Relaxed structures: amorphous SiO2/HfO2 with an oxide layer of 75% Ga and 25% Sr

Each slab has the added oxide between SiO2 below and HfO2 above. Learned potentials melted, quenched and relaxed it. DFT then relaxed only its middle, for up to 12 steps.

A slab (Ga6Hf24O107Si24Sr2), relaxed in r2SCAN:
163
Lattice="10.5 0 0 0 10.5 0 0 0 29" pbc="T T F"
O 8.038 7.598 5.435
O 1.297 8.131 5.52
O 9.515 9.741 5.457
O 1.614 5.299 5.638
O 1.598 0.231 5.685
O 8.597 4.931 5.82
O 2.584 2.646 5.934
O 6.602 9.758 5.914
Si 0.568 9.525 6.018
Si 8.099 9.102 6.065
O 4.185 0.449 6.396
O 0.085 3.268 6.432
Si 1.607 3.85 6.442
Si 8.619 6.443 6.399
Si 1.216 6.733 6.361
Si 2.69 1.112 6.517
O 10.165 6.702 6.8
Si 9.147 3.828 6.896
O 7.977 2.748 7.062
Si 5.559 10.349 7.053
O 0.426 9.484 7.644
O 2.138 6.81 7.696
O 8.351 9.051 7.676
O 6.371 1.012 7.801
O 7.773 6.522 7.771
O 2.039 4.202 7.961
O 2.243 1.185 8.087
O 9.152 0.88 8.262
Si 7.746 1.691 8.257
O 5.19 9.317 8.285
O 9.245 4.48 8.404
Si 9.56 9.828 8.432
Si 2.451 5.575 8.709
O 4.321 2.915 8.914
O 6.657 4.666 9.031
Si 8.066 5.465 8.952
O 4.051 5.562 8.954
Si 2.986 2.03 9.348
Si 5.077 4.329 9.424
O 7.923 2.305 9.781
Si 5.576 9.168 9.863
O 9.585 9.18 9.908
O 1.554 5.886 10.022
O 1.967 2.988 10.184
O 6.566 7.932 10.174
O 3.408 0.872 10.443
O 8.285 6.055 10.44
O 4.126 8.834 10.532
O 6.242 10.469 10.536
O 1.526 9.537 10.646
O 10.197 0.969 10.771
Si 9.014 2.095 11.001
O 5.074 4.11 11.017
Si 0.007 9.92 11.008
Si 3.042 9.893 11.033
O 10.046 3.33 11.307
Si 7.242 6.986 11.285
Si 1.157 3.203 11.58
Si 1.462 6.202 11.601
O 6.027 6.291 12.097
O 0.062 6.87 12.086
O 2.659 7.125 12.121
Ga 6.554 0.648 12.174
O 8.134 1.601 12.249
O 1.548 4.68 12.281
Si 5.443 4.79 12.443
O 8.105 7.726 12.46
O 10.119 9.443 12.504
O 1.682 2.064 12.587
O 3.127 9.947 12.688
Si 9.658 7.915 12.93
O 5.062 1.479 13.026
Ga 3.24 1.333 13.133
O 6.689 4.025 13.115
O 4.109 4.808 13.299
O 6.891 10.231 13.763
Hf 3.041 8.02 13.87
Ga 2.553 4.844 14.214
O 9.109 3.473 14.252
Si 7.511 3.741 14.494
O 9.721 7.913 14.53
O 1.851 6.536 14.586
Sr 9.01 0.919 14.741
Ga 5.771 0.901 14.758
O 3.152 1.479 14.967
O 1.434 3.605 14.99
O 4.48 7.381 15.01
O 6.886 2.328 15.111
Sr 6.865 8.192 15.158
O 1.984 9.077 15.224
O 7.462 5.079 15.413
Ga 10.248 3.921 15.711
O 4.883 10.145 15.761
O 3.696 4.587 15.905
Ga 3.089 10.359 15.986
Hf 0.558 7.472 16.108
O 9.993 5.715 16.345
Hf 2.794 2.848 16.496
O 7.881 10.019 16.535
O 9.467 2.525 16.676
Hf 4.135 6.324 16.765
O 6.069 6.476 17.175
O 2.18 0.778 17.305
Hf 8.079 5.485 17.32
O 2.233 7.059 17.261
O 10.459 8.85 17.402
O 1.413 3.702 17.556
O 6.913 3.736 17.63
O 8.135 7.426 17.955
O 3.946 2.939 18.241
Hf 8.629 9.434 18.157
Hf 8.553 2.64 18.463
O 4.409 7.968 18.508
O 9.17 4.418 18.637
O 9.623 0.71 18.759
O 3.932 5.395 18.759
Hf 1.085 0.407 18.952
Hf 6.269 7.435 19.045
Hf 5.643 3.801 19.116
Hf 2.365 3.997 19.236
Hf 2.654 7.385 19.253
O 1.692 9.119 19.635
O 7.068 9.165 19.555
O 1.576 2.135 19.731
O 6.823 2.294 19.671
O 6.613 5.554 19.673
O 1.559 5.751 19.738
O 3.026 7.393 21.35
O 3.026 0.393 21.351
O 8.276 0.393 21.355
O 3.023 3.893 21.353
O 8.275 3.893 21.357
O 8.277 7.392 21.355
O 0.497 0.393 21.544
O 5.748 0.393 21.548
O 0.496 3.894 21.548
O 5.746 3.891 21.547
O 0.497 7.394 21.547
O 5.75 7.392 21.547
Hf 1.612 2.144 21.834
Hf 6.863 2.143 21.84
Hf 1.611 5.644 21.834
Hf 6.862 5.641 21.838
Hf 1.613 9.143 21.832
Hf 6.864 9.142 21.837
Hf 4.276 0.391 22.937
Hf 9.529 0.391 22.938
Hf 4.275 3.89 22.938
Hf 9.526 3.892 22.941
Hf 4.276 7.391 22.934
Hf 9.527 7.393 22.94
O 2.981 2.144 23.309
O 8.232 2.145 23.315
O 2.979 5.647 23.308
O 8.23 5.644 23.314
O 2.981 9.146 23.307
O 8.232 9.145 23.312
O 0.174 2.141 23.361
O 5.423 2.142 23.364
O 0.173 5.643 23.362
O 5.421 5.641 23.36
O 0.174 9.143 23.36
O 5.423 9.141 23.36

A slab (Ga6Hf24O107Si24Sr2), relaxed in r2SCAN:
163
Lattice="10.5 0 0 0 10.5 0 0 0 29" pbc="T T F"
O 6.117 7.909 5.429
O 3.55 8.438 5.367
O 8.722 7.001 5.6
O 0.806 8.001 5.561
O 2.307 5.9 5.808
O 5.354 0.035 6.026
Si 2.321 7.546 5.989
O 6.654 5.325 6.069
Si 4.986 8.916 6.054
Si 7.18 6.887 6.159
O 6.625 2.439 6.431
Si 10.06 7.42 6.466
O 7.717 10.283 6.895
Si 6.469 0.862 6.951
O 0.992 3.598 7.002
Si 6.401 3.985 7.012
Si 1.484 5.181 7.057
O 0.138 6.085 7.226
O 9.618 8.591 7.517
O 4.889 4.062 7.582
O 7.299 7.582 7.645
O 2.421 7.739 7.604
O 4.834 8.659 7.66
Si 8.091 9.01 7.882
O 7.447 4.266 8.211
Si 1.266 2.675 8.337
O 2.571 5.163 8.283
O 0.709 1.144 8.45
O 2.777 10.134 8.447
O 2.889 2.609 8.528
Si 3.432 8.661 8.454
O 6.251 1.048 8.576
Si 3.678 4.028 8.648
O 5.868 6.121 9.014
O 7.813 9.525 9.366
Si 1.649 0.167 9.484
Si 7.096 5.155 9.55
O 0.726 3.551 9.61
O 3.641 7.682 9.728
Si 6.756 0.163 9.867
O 8.209 6.235 10.039
Si 4.642 6.419 9.976
O 3.978 4.899 10.094
O 1.135 9.37 10.359
O 2.399 1.04 10.593
O 6.578 4.185 10.742
O 5.624 9.771 10.678
O 7.508 1.234 10.804
O 4.511 2.594 11.236
Si 0.546 3.528 11.229
O 9.619 10.405 11.225
O 9.827 2.504 11.426
O 5.213 6.958 11.385
Si 8.428 6.999 11.477
O 9.873 7.767 11.496
Si 0.087 9.215 11.646
Si 8.886 1.24 11.672
Si 3.121 1.909 11.742
Si 5.728 8.507 11.745
O 1.999 3.105 11.937
O 7.319 8.164 11.908
Si 5.62 3.604 11.963
O 0.336 4.935 11.96
Sr 2.774 5.537 12.413
O 8.31 5.839 12.555
O 6.501 2.667 12.944
O 4.954 4.723 12.882
O 4.792 8.713 13.032
O 3.355 1.083 13.069
O 8.588 1.101 13.232
O 0.575 9.41 13.197
Si 7.146 1.505 13.818
Hf 9.895 5.417 13.838
O 6.275 0.131 13.858
Ga 4.196 10.242 13.908
O 8.979 3.721 14.141
Sr 6.468 6.404 14.23
O 1.418 6.013 14.259
O 8.854 6.951 14.685
O 2.625 9.374 14.758
Si 1.001 9.562 14.808
O 7.32 1.796 15.399
O 0.496 0.366 15.629
O 4.599 0.039 15.722
O 0.604 8.209 15.719
Ga 6.425 10.181 15.723
Ga 1.947 6.744 15.823
O 6.522 8.312 15.911
Hf 8.327 3.482 15.955
O 9.97 5.098 16.064
O 6.827 4.775 16.162
Hf 9.41 7.251 16.532
Ga 3.467 9.369 16.575
O 3.284 7.556 16.765
O 2.307 5.388 17.085
Ga 0.851 1.005 17.394
O 9.685 2.92 17.354
O 6.898 10.433 17.493
O 8.79 8.835 17.565
Hf 0.616 4.45 17.719
O 2.217 10.226 17.679
O 1.77 2.646 17.753
O 7.903 6.455 17.879
Hf 6.524 8.271 17.946
O 7.172 2.87 17.987
O 0.13 6.498 18.032
Hf 6.344 4.888 18.151
O 4.728 9.233 18.213
O 5.292 6.643 18.436
Ga 6.266 1.288 18.49
O 4.524 4.205 18.582
Hf 3.281 6.336 18.721
O 10.047 0.906 18.808
O 4.574 1.339 19.08
Hf 8.831 2.714 19.265
Hf 3.159 2.864 19.286
O 9.988 4.431 19.432
Hf 9.057 9.675 19.392
Hf 3.311 9.977 19.386
Hf 9.198 6.399 19.507
O 2.191 4.709 19.648
O 2.623 8.038 19.66
O 7.58 1.079 19.844
O 7.488 4.671 19.809
O 7.418 8.32 19.794
O 2.192 1.131 19.917
O 10.092 8.16 19.937
O 3.414 2.891 21.472
O 8.663 2.888 21.47
O 3.415 6.379 21.471
O 8.663 6.385 21.47
O 3.417 9.88 21.466
O 8.669 9.882 21.47
O 0.884 2.883 21.661
O 6.134 2.885 21.664
O 0.885 6.382 21.661
O 6.136 6.383 21.667
O 0.889 9.883 21.669
O 6.14 9.881 21.659
Hf 7.252 1.135 21.947
Hf 2.004 8.132 21.948
Hf 2.001 1.135 21.951
Hf 2.004 4.634 21.953
Hf 7.253 4.634 21.953
Hf 7.256 8.132 21.952
Hf 4.666 2.883 23.057
Hf 9.915 2.883 23.055
Hf 4.666 6.381 23.058
Hf 9.917 6.382 23.056
Hf 4.669 9.88 23.05
Hf 9.916 9.882 23.058
O 3.369 1.135 23.422
O 8.617 1.137 23.423
O 3.37 4.64 23.431
O 8.621 4.64 23.428
O 3.373 8.133 23.421
O 8.623 8.135 23.427
O 0.56 1.135 23.48
O 5.811 1.13 23.472
O 0.564 4.631 23.479
O 5.815 4.63 23.482
O 0.566 8.13 23.478
O 5.816 8.135 23.479

A slab (Ga6Hf24O107Si24Sr2), relaxed in r2SCAN:
163
Lattice="10.5 0 0 0 10.5 0 0 0 29" pbc="T T F"
O 10.174 3.996 5.413
O 0.719 6.55 5.481
O 10.313 9.225 5.574
O 7.575 3.194 5.715
O 9.475 1.37 5.804
O 2.319 4.42 5.791
O 6.128 1.006 5.891
Si 0.816 5 6.045
Si 9.132 2.937 6.121
O 4.923 3.544 6.066
Si 0.765 8.012 6.184
O 2.261 8.677 6.245
O 4.152 6.164 6.334
Si 6.217 2.586 6.392
Si 10.264 0.127 6.458
O 5.412 8.695 6.467
O 3.888 0.28 6.644
Si 3.755 4.588 6.564
O 1.303 0.606 6.674
Si 5.433 10.312 6.785
Si 2.505 10.096 7.047
Si 4.936 7.294 7.21
O 0.504 5.069 7.643
O 9.269 3.171 7.725
O 6.242 6.45 7.657
O 0.287 7.834 7.729
O 9.679 10.195 7.921
O 6.409 2.52 8.017
O 3.454 4.271 8.128
O 8.171 8.088 8.078
O 6.099 10.469 8.268
Si 9.75 4.507 8.511
O 4.032 7.667 8.514
Si 9.619 8.668 8.479
O 8.523 5.543 8.637
Si 7.463 6.754 8.65
O 2.544 9.824 8.639
Si 6.594 1.3 9.078
Si 3.109 8.578 9.491
O 8.13 1.285 9.582
Si 3.504 4.037 9.73
O 10.315 4.454 9.998
O 9.931 8.712 10.055
O 2.159 3.197 10.171
O 4.854 3.268 10.245
O 6.972 6.959 10.177
O 1.908 7.822 10.258
O 5.738 1.04 10.474
O 4.081 9.323 10.525
O 3.582 5.44 10.564
Si 0.718 3.48 10.891
Si 8.618 1.818 11.038
O 10.193 2.232 11.079
Si 0.672 8.52 11.123
Si 5.23 10.185 11.219
O 7.505 3.012 11.339
O 6.5 9.229 11.422
Si 5.884 3.252 11.554
Si 6.545 7.609 11.59
O 1.281 9.908 11.713
Si 4.429 5.64 11.94
O 5.85 4.828 11.973
O 5.042 7.13 12.021
O 8.478 0.669 12.14
O 1.031 4.214 12.293
O 0.028 7.609 12.294
O 4.461 0.044 12.607
Ga 2.738 9.695 12.786
O 5.372 2.532 12.887
O 7.479 7.363 12.872
O 2.842 7.917 13.039
O 3.53 4.925 13.128
Ga 9.16 7.936 13.387
Si 2.042 4.316 13.546
Si 8.371 0.608 13.764
O 6.779 0.657 14.166
O 8.84 9.594 14.174
O 2.757 0.093 14.447
Hf 4.808 1.264 14.356
O 9.141 1.906 14.427
O 1.928 2.906 14.356
O 1.604 5.565 14.51
Ga 2.792 7.137 14.598
O 9.021 6.896 14.932
Sr 7.585 3.848 15.021
Sr 6.514 8.586 15.101
Ga 0.366 2.269 15.25
O 1.254 7.866 15.472
O 5.091 3.053 15.637
O 10.015 4.089 15.565
Ga 1.62 9.686 15.604
Hf 0.092 6.14 15.737
O 4.226 7.264 15.697
O 0.196 0.325 15.85
O 5.022 0.054 15.991
O 0.796 2.534 17.084
O 7.927 4.781 17.105
O 7.785 9.299 17.109
O 2.839 5.203 17.173
O 2.55 9.387 17.215
Hf 4.279 3.694 17.344
O 8.561 1.865 17.433
O 3.4 1.843 17.532
Ga 4.034 6.951 17.499
Hf 9.486 10.364 17.454
Hf 9.655 3.694 17.687
Hf 4.261 10.444 17.738
O 0.077 5.667 17.757
O 5.24 5.621 17.93
O 10.393 8.614 17.933
O 5.092 8.456 18.106
O 5.875 3.248 18.468
O 0.464 0.396 18.844
Hf 1.76 1.972 18.825
Hf 6.991 5.226 18.755
O 5.833 0.311 18.913
Hf 7.195 1.828 18.924
Hf 1.732 5.229 18.881
Hf 6.927 8.918 18.852
Hf 1.494 9.079 18.918
O 2.657 7.173 19.083
O 0.5 3.603 19.273
O 3.07 3.683 19.325
O 7.737 7.083 19.262
O 8.316 0.021 19.375
O 2.941 0.117 19.437
O 8.285 3.628 19.413
O 1.79 1.884 21.017
O 7.041 1.886 21.021
O 1.782 5.37 21.02
O 7.032 5.37 21.021
O 1.789 8.874 21.019
O 7.041 8.873 21.02
O 4.316 1.879 21.214
O 9.565 1.875 21.212
O 4.308 5.378 21.221
O 9.559 5.372 21.216
O 4.311 8.875 21.215
O 9.565 8.87 21.208
Hf 3.2 0.128 21.503
Hf 8.451 0.122 21.502
Hf 3.195 3.626 21.506
Hf 8.441 3.622 21.507
Hf 3.195 7.125 21.507
Hf 8.447 7.121 21.504
Hf 0.532 1.875 22.599
Hf 5.783 1.878 22.604
Hf 0.527 5.37 22.603
Hf 5.779 5.375 22.607
Hf 0.531 8.871 22.599
Hf 5.781 8.875 22.601
O 1.823 0.127 22.968
O 4.635 0.126 23.029
O 7.074 0.127 22.968
O 9.884 0.121 23.026
O 1.819 3.624 22.977
O 4.628 3.626 23.036
O 7.069 3.626 22.983
O 9.877 3.622 23.033
O 1.819 7.123 22.974
O 4.63 7.13 23.037
O 7.071 7.123 22.972
O 9.88 7.123 23.032

A slab (Ga6Hf24O107Si24Sr2), relaxed in r2SCAN:
163
Lattice="10.5 0 0 0 10.5 0 0 0 29" pbc="T T F"
O 3.506 0.895 5.276
O 6.03 0.002 5.403
O 0.724 1.404 5.426
O 8.492 1.073 5.504
O 3.828 8.836 5.715
Si 4.524 10.298 5.939
Si 2.151 1.126 6.159
Si 7.138 0.727 6.349
Si 9.848 1.529 6.283
O 7.426 4.479 6.332
O 1.508 7.546 6.276
O 4.62 3.964 6.388
O 1.972 4.996 6.485
O 9.909 5.659 6.566
O 9.697 3.078 6.69
Si 2.565 8.672 6.759
O 6.497 2.115 6.919
O 1.912 10.171 6.881
Si 6.124 3.7 6.991
Si 8.919 4.444 7.038
Si 0.924 6.165 6.95
O 2.488 2.455 7.055
Si 3.104 3.962 7.055
O 7.571 10.186 7.532
O 4.598 0.019 7.577
O 9.974 0.565 7.596
O 3.237 8.404 8.233
Si 8.942 10.105 8.414
O 6.092 4.233 8.534
O 3.309 4.565 8.52
O 0.801 6.593 8.519
O 9.435 8.549 8.649
O 8.658 4.427 8.656
Si 4.135 9.627 8.862
Si 10.434 7.55 9.476
Si 7.318 4.215 9.598
O 5.445 9.111 9.688
O 8.732 0.348 9.825
O 3.124 10.431 9.832
Si 3.741 4.786 10.051
O 7.032 2.799 10.357
O 0.923 8.438 10.391
O 4.631 6.081 10.456
O 9.612 6.545 10.454
O 7.124 5.394 10.713
O 4.94 1.109 10.831
O 4.513 3.576 10.786
O 2.297 4.998 10.791
Si 5.66 2.489 11.203
Si 5.838 9.133 11.271
Si 8.557 0.211 11.419
Si 3.532 0.315 11.388
Si 5.865 6.096 11.544
O 9.287 4.051 11.585
O 7.106 10.06 11.697
Si 9.562 5.629 11.76
O 6.232 7.654 11.761
Si 0.781 9.252 11.784
O 9.755 9.757 11.928
O 1.998 10.28 11.985
O 4.451 9.563 12.065
O 8.757 1.591 12.227
O 0.77 2.404 12.249
Si 2.125 5.316 12.346
Si 9.724 2.82 12.598
O 0.548 5.672 12.562
O 3.351 1.564 12.683
O 6.057 2.467 12.772
O 5.634 5.384 12.984
O 8.774 6.367 12.978
O 3.031 6.38 13.087
O 0.943 8.299 13.078
O 2.59 3.977 13.213
Si 2.044 2.409 13.254
Ga 10.229 7.191 13.793
Ga 4.926 1.707 13.966
Sr 3.168 8.781 14.021
O 9.649 3.415 14.112
Sr 7.523 4.846 14.579
Hf 4.054 5.201 14.554
O 1.692 1.986 14.738
O 4.756 0.101 14.779
O 4.673 3.141 15.075
O 4.315 7.109 15.171
O 9.501 1.099 15.478
O 7.178 7.178 15.532
O 10.275 7.43 15.506
Ga 0.134 2.525 15.566
O 2.57 5.037 15.816
O 5.534 5.04 16.336
Ga 5.273 0.152 16.533
O 6.676 1.478 16.452
Ga 8.776 7.272 16.456
Hf 5.56 7.122 16.661
Hf 8.442 0.419 16.911
Hf 5.249 3.148 17.104
O 0.489 3.459 17.146
O 8.531 5.503 17.082
O 8.401 8.905 17.329
O 5.455 9.045 17.345
O 4.211 1.347 17.429
Hf 2.371 5.2 17.724
O 0.746 6.342 17.959
O 3.664 6.776 18.048
O 9.884 1.101 18.073
O 3.656 3.599 18.258
O 6.799 3.495 18.601
O 6.431 6.893 18.596
O 7.191 0.271 18.718
Hf 7.75 5.389 18.817
O 3.042 10.048 18.984
Hf 0.081 3.171 19.066
Hf 7.35 8.708 19.166
Hf 3.393 1.476 19.276
Hf 3.662 8.283 19.404
O 8.807 7.113 19.493
O 1.386 1.734 19.685
O 1.448 4.58 19.738
Ga 10.111 0.565 19.824
Hf 0.274 6.599 19.789
Hf 7.048 1.817 19.881
O 9.241 4.555 19.895
O 5.119 1.965 20.138
O 1.822 7.873 20.128
O 5.461 8.991 20.1
O 9.031 9.578 20.097
O 9.038 2.084 20.198
O 7.125 5.611 21.649
O 0.134 0.363 21.657
O 3.629 0.361 21.661
O 7.133 0.362 21.663
O 0.135 5.612 21.654
O 3.62 5.612 21.654
O 0.128 8.337 21.849
O 7.129 8.336 21.846
O 0.134 3.085 21.856
O 3.632 3.085 21.854
O 7.136 3.086 21.851
O 3.628 8.336 21.855
Hf 1.883 4.203 22.142
Hf 5.382 4.202 22.135
Hf 8.886 4.2 22.138
Hf 1.878 9.453 22.142
Hf 5.38 9.453 22.145
Hf 8.88 9.453 22.141
Hf 0.134 1.614 23.245
Hf 3.634 1.616 23.245
Hf 7.135 1.619 23.245
Hf 0.128 6.867 23.239
Hf 3.626 6.863 23.239
Hf 7.127 6.866 23.234
O 1.881 0.322 23.617
O 5.383 0.323 23.618
O 8.887 0.323 23.615
O 1.879 5.573 23.616
O 5.375 5.572 23.604
O 8.879 5.575 23.605
O 1.885 2.765 23.672
O 5.386 2.765 23.665
O 8.883 2.766 23.672
O 1.875 8.016 23.669
O 5.38 8.013 23.667
O 8.876 8.015 23.666

A slab (Ga6Hf24O107Si24Sr2), relaxed in r2SCAN:
163
Lattice="10.5 0 0 0 10.5 0 0 0 28" pbc="T T F"
O 4.682 3.587 5
O 3.889 1.062 5.084
O 7.399 4.626 5.112
O 5.248 6.187 5.078
O 4.439 8.883 5.175
O 2.062 2.992 5.437
O 0.279 1.008 5.517
Si 5.783 4.693 5.496
Si 3.622 2.554 5.723
O 9.86 3.636 5.688
O 9.553 6.292 5.846
O 8.658 9.953 5.773
Si 5.192 7.603 5.872
Si 4.602 10.347 5.882
O 6.201 0.14 6.049
Si 0.587 2.57 6.009
Si 8.778 4.847 6.013
O 6.732 8.081 6.149
O 0.325 8.695 6.284
Si 10.162 10.208 6.314
Si 7.301 9.563 6.552
Si 10.303 7.266 6.938
O 5.727 4.439 7.088
O 4.367 7.405 7.243
O 3.867 2.398 7.343
O 4.069 10.345 7.427
O 0.714 2.523 7.625
O 8.222 4.952 7.559
O 1.017 6.368 7.554
O 10.142 0.188 7.868
Si 6.739 4.906 8.246
O 9.318 7.638 8.182
O 7.586 9.566 8.155
Si 4.22 1.172 8.369
Si 10.347 1.604 8.636
Si 4.479 6.776 8.716
O 8.919 2.296 8.792
O 3.191 5.782 8.927
O 5.96 6.153 8.924
Si 1.617 6.239 9.042
O 5.639 1.007 9.16
Si 8.494 8.664 9.185
O 6.743 3.738 9.34
O 3.24 1.652 9.575
O 4.263 8.064 9.691
O 1.628 7.684 9.77
Si 8.043 3.009 9.923
O 0.654 5.29 9.932
O 0.587 1.19 10.072
O 7.717 7.678 10.245
O 9.17 9.727 10.207
Si 2.926 8.205 10.617
Si 6.056 1.085 10.725
O 8.912 4.096 10.659
O 7.461 1.877 10.892
O 2.533 9.766 10.872
Si 3.464 2.467 10.971
O 3.316 4.037 10.987
Si 10.099 5.04 11.134
Si 1.47 0.455 11.27
O 4.91 1.916 11.557
O 6.373 10.27 11.595
Ga 8.26 10.089 11.746
O 9.379 6.335 11.779
Si 7.981 7.223 11.797
O 2.364 1.714 11.916
O 3.225 7.206 11.853
Ga 3.542 5.435 12.143
O 0.376 4.197 12.259
O 6.659 6.515 12.37
O 0.853 0.006 12.708
O 8.397 8.506 12.741
O 8.869 0.79 12.917
O 4.843 4.572 13.237
O 2.329 5.377 13.565
Si 0.986 4.498 13.706
Sr 5.351 0.848 13.93
Ga 5.924 5.936 13.942
Ga 1.574 1.23 13.996
O 8.769 3.19 14.112
Si 8.897 1.603 14.282
O 1.742 3.131 14.26
Sr 9.903 8.983 14.638
O 0.006 5.32 14.684
O 3.1 0.624 14.779
Hf 3.6 4.193 14.938
O 10.373 1.104 14.987
Ga 8.814 4.734 15.031
O 7.406 5.952 15.029
O 7.557 1.054 15.067
O 4.375 6.171 15.08
O 4.571 2.61 15.63
O 2.685 4.798 16.626
O 5.529 0.134 16.812
Hf 3.559 1.087 16.816
O 5.645 7.722 16.829
O 1.895 2.297 16.854
O 8.768 4.858 16.86
O 9.259 7.437 16.857
O 1.857 10.229 16.897
O 9.072 10.16 16.866
O 9.074 2.237 16.992
O 5.609 5.128 17.044
O 1.958 7.354 16.986
Hf 7.437 0.995 17.11
Hf 3.908 6.492 17.105
Hf 7.282 6.399 17.204
Hf 0.272 1.149 17.274
Ga 0.326 6.628 17.522
O 3.89 2.619 18.331
O 7.049 2.624 18.295
Hf 2.096 3.747 18.335
Hf 5.536 9.124 18.341
Hf 9.003 3.688 18.428
Hf 2.074 8.972 18.442
Hf 5.467 3.837 18.506
Hf 9.077 8.931 18.477
O 0.361 5.156 18.634
O 3.859 7.941 18.588
O 7.329 7.901 18.619
O 0.314 2.67 18.716
O 3.752 10.436 18.748
O 7.32 10.407 18.845
O 3.748 5.207 18.888
O 7.355 5.173 18.92
O 0.315 7.932 18.886
O 0.233 10.446 18.908
O 2.043 4.059 20.53
O 5.542 4.059 20.529
O 9.037 4.06 20.532
O 2.052 9.309 20.526
O 5.554 9.308 20.53
O 9.048 9.311 20.526
O 2.045 1.338 20.72
O 5.546 1.337 20.727
O 9.045 1.341 20.723
O 2.046 6.587 20.724
O 5.548 6.588 20.726
O 9.047 6.588 20.725
Hf 0.295 0.226 21.005
Hf 3.795 0.224 21.009
Hf 7.296 0.224 21.013
Hf 0.295 5.474 21.012
Hf 3.796 5.475 21.01
Hf 7.295 5.473 21.014
Hf 2.043 2.81 22.113
Hf 5.543 2.812 22.115
Hf 9.043 2.81 22.116
Hf 2.049 8.062 22.111
Hf 5.551 8.061 22.116
Hf 9.049 8.061 22.113
O 0.295 1.663 22.537
O 3.79 1.666 22.535
O 7.294 1.664 22.54
O 0.288 4.106 22.486
O 3.791 4.109 22.487
O 7.286 4.106 22.49
O 0.3 6.915 22.54
O 3.798 6.918 22.535
O 7.3 6.914 22.541
O 0.299 9.357 22.479
O 3.8 9.36 22.487
O 7.302 9.357 22.489

A slab (Ga6Hf24O107Si24Sr2), relaxed in r2SCAN:
163
Lattice="10.5 0 0 0 10.5 0 0 0 28" pbc="T T F"
O 6.337 0.711 5.122
O 6.951 3.549 5.052
O 4.456 2.57 5.423
O 8.089 6.135 5.378
O 9.718 8.455 5.435
Si 6.037 2.273 5.563
O 7.079 8.586 5.604
O 1.895 8.942 5.586
O 0.237 0.528 5.729
Si 7.242 4.876 6.024
Si 8.378 7.651 5.97
Si 0.393 9.435 6.028
Si 6.135 9.835 6.043
O 2.039 2.406 6.059
O 3.613 6.975 6.114
O 4.548 9.423 6.093
O 5.799 5.492 6.418
Si 3.227 8.515 6.441
O 9.952 2.892 6.55
Si 0.662 1.818 6.635
Si 3.451 2.865 6.678
O 3.433 4.455 6.96
Si 4.321 5.8 6.984
O 6.229 2.314 7.161
O 8.01 4.345 7.369
O 6.647 10.227 7.541
O 8.595 7.397 7.557
O 0.296 9.447 7.641
Si 8.977 3.139 7.833
O 2.76 8.645 8.015
O 3.767 2.085 8.096
Si 6.831 1.205 8.162
O 0.946 1.65 8.246
O 8.358 1.677 8.264
O 4.397 6.359 8.48
Si 1.286 8.733 8.703
O 0.512 7.299 8.879
Si 9.356 7.277 9
O 9.914 3.5 9.128
O 5.89 1.327 9.521
Si 4.327 1.886 9.573
Si 0.691 2.587 9.554
O 8.697 6.024 9.787
O 9.132 8.652 9.85
O 1.833 3.639 9.97
Si 4.393 6.58 10.062
O 1.447 9.511 10.099
O 3.329 0.859 10.295
O 4.369 3.292 10.381
O 4.352 8.126 10.565
O 0.717 1.481 10.735
O 3.157 5.731 10.672
O 5.73 5.928 10.718
O 6.823 8.908 10.802
Si 1.896 0.357 10.868
Si 3.043 4.138 10.904
O 7.859 3.582 10.955
Si 8.594 4.954 11.057
Si 8.373 9.109 11.184
Si 5.429 8.784 11.636
O 8.68 0.096 11.764
O 9.999 5.232 11.863
Sr 6.762 1.684 12.1
O 7.675 5.82 12.344
Si 6.054 6.043 12.301
O 2.087 0.091 12.435
O 5.107 10.088 12.434
O 2.965 3.843 12.488
O 8.867 8.29 12.522
O 5.676 7.559 12.774
Ga 9.416 6.599 12.893
O 5.233 5.016 13.201
Ga 9.228 10.217 13.532
O 5.028 2.429 13.585
Si 4.177 3.824 13.593
Si 1.372 0.196 13.869
O 0.103 1.253 13.871
O 0.383 9.341 13.923
O 10.142 6.658 14.542
O 7.979 0.161 14.679
Sr 4.505 9.023 14.733
O 2.439 0.211 15.033
O 3.701 3.808 15.112
Ga 0.834 8.014 15.134
O 2.531 7.478 15.166
O 8.947 3.641 15.267
Ga 10.28 2.343 15.358
O 1.034 3.715 15.442
Ga 4.784 2.087 15.451
Ga 10.243 5.069 15.543
O 5.497 0.438 15.826
Hf 7.375 0.057 16.635
O 5.931 2.824 16.711
O 0.531 1.447 16.8
O 6.203 8.659 16.808
O 0.921 8.871 16.819
O 3.367 2.023 16.864
O 8.951 5.637 16.854
O 1.025 5.781 16.855
O 8.726 8.956 16.883
Hf 2.499 3.974 16.994
O 3.611 5.616 16.998
O 6.455 5.58 16.982
O 3.512 9.1 17.042
O 8.383 1.805 17.091
Hf 7.693 3.813 17.134
Hf 2.346 0.269 17.234
Hf 2.533 7.302 17.307
Hf 7.657 7.252 17.391
Hf 9.983 1.788 18.531
Hf 5.021 2.08 18.469
O 9.203 3.751 18.545
Hf 5.071 5.505 18.476
Hf 10.343 5.505 18.529
Hf 10.165 8.997 18.492
Hf 5.022 9.119 18.47
O 6.395 0.291 18.637
O 3.94 3.777 18.633
O 3.851 0.375 18.711
O 1.272 3.87 18.714
O 4.01 7.308 18.744
O 9.157 7.236 18.799
O 9.088 0.11 18.905
O 1.159 0.196 18.886
O 6.524 3.748 18.944
O 1.228 7.272 18.932
O 6.491 7.288 18.986
O 0.104 2.017 20.569
O 5.353 2.018 20.575
O 0.104 5.518 20.57
O 5.354 5.517 20.576
O 0.105 9.017 20.571
O 5.355 9.017 20.575
O 2.632 2.012 20.771
O 7.88 2.013 20.771
O 2.632 5.513 20.769
O 7.88 5.513 20.77
O 2.633 9.013 20.767
O 7.882 9.012 20.771
Hf 1.52 0.262 21.054
Hf 6.769 0.261 21.06
Hf 1.519 3.763 21.054
Hf 6.768 3.763 21.059
Hf 1.519 7.262 21.053
Hf 6.768 7.263 21.059
Hf 4.105 2.011 22.16
Hf 9.357 2.012 22.154
Hf 4.104 5.512 22.159
Hf 9.356 5.512 22.156
Hf 4.104 9.011 22.158
Hf 9.357 9.011 22.157
O 0.151 0.266 22.527
O 5.4 0.264 22.532
O 0.151 3.764 22.526
O 5.4 3.764 22.533
O 0.152 7.265 22.528
O 5.4 7.265 22.533
O 2.96 0.262 22.582
O 8.212 0.262 22.583
O 2.959 3.763 22.581
O 8.211 3.763 22.581
O 2.959 7.262 22.581
O 8.211 7.261 22.584
